Relaxed structures from a DFT study of a free-standing 0.57 nm thick (110) film of CuAl2 (I4/mcm); 5 atomic layers, both faces Al-terminated and cut 1.35 Å above the next Al layer, with 4.9 F atoms/nm² adsorbed in an ordered layer on the top face

They can include metastable forms, forms that only their symmetry keeps from distorting, and reference structures, such as a clean host or a free molecule. Many lattices were held, and may come from another functional.

A film (6 Al, 2 Cu and 1 F atoms), relaxed in PBEsol:
9
Lattice="4.7938 0 0 2.3969 4.2391 0 0 0 19.2" pbc="T T F"
Al 2.414 0.646 7.485
Al 2.413 3.362 7.496
Al 4.81 1.997 8.651
Cu 3.62 4.122 9.659
Cu 6 4.123 9.659
Al 2.413 2.027 10.405
Al 4.811 0.884 11.578
Al 4.813 3.41 11.814
F 4.795 4.217 13.302

A film (6 Al, 2 Cu and 1 F atoms), relaxed in PBEsol:
9
Lattice="4.7938 0 0 2.3969 4.2391 0 0 0 19.2" pbc="T T F"
Al 2.535 0.691 7.401
Al 2.47 3.424 7.399
Al 4.899 2.05 8.678
Cu 3.7 4.17 9.538
Cu 6.097 4.168 9.63
Al 2.502 2.049 10.257
Al 4.938 0.735 11.706
Al 4.854 3.343 11.702
F 6.092 4.159 12.837

A film (6 Al, 2 Cu and 1 F atoms), relaxed in PBEsol:
9
Lattice="4.7938 0 0 2.3969 4.2391 0 0 0 19.2" pbc="T T F"
Al 2.41 0.855 7.426
Al 2.414 3.538 7.429
Al 4.809 2.203 8.827
Cu 1.214 0.084 9.548
Cu 3.61 0.085 9.543
Al 2.411 2.203 10.369
Al 4.807 0.88 11.632
Al 4.811 3.532 11.634
F 2.413 2.223 12.146

A film (6 Al, 2 Cu and 1 F atoms), relaxed in r2SCAN:
9
Lattice="4.7938 0 0 2.3969 4.2391 0 0 0 19.2" pbc="T T F"
Al 2.4 0.77 7.453
Al 2.433 3.49 7.453
Al 4.814 2.13 8.711
Cu 1.218 0.01 9.639
Cu 3.615 0.01 9.613
Al 2.417 2.13 10.211
Al 4.779 0.842 11.715
Al 4.848 3.417 11.715
F 1.218 0.01 12.814
